Relaxed surfaces of GaGeTe (P-3m1)

Miller indices refer to the conventional cell with roughly a = 4.0 Å, c = 12.3 Å. A slab's termination, or an adsorbate's site, needn't be the most stable one. Unless it was free, the lattice is the bulk crystal's, which may come from another functional.

A (0001) slab (2 Ga, 2 Ge and 2 Te atoms), relaxed in r2SCAN+rVV10:
6
Lattice="4.0088 0 0 -2.0044 3.4717 0 0 0 22.4215" pbc="T T F"
Te 0 0 7.123
Ga 2.004 1.157 8.393
Ge 2.004 1.157 10.809
Ge 0 2.314 11.613
Ga 0 2.314 14.028
Te 0 0 15.299

A (0001) slab (4 Ga, 4 Ge and 4 Te atoms), relaxed in r2SCAN+rVV10 with the first 8 atoms held:
12
Lattice="4.0088 0 0 -2.0044 3.4717 0 0 0 34.6052" pbc="T T F"
Ge 2.004 1.157 10.812
Ge 0 2.314 11.61
Ga 0 2.314 14.027
Te 0 0 15.291
Te 0 0 19.314
Ga 2.004 1.157 20.578
Ge 2.004 1.157 22.996
Ge 0 2.314 23.793
Te 0 0 7.123
Ga 2.004 1.157 8.393
Ga 0 2.314 26.212
Te 0 0 27.483
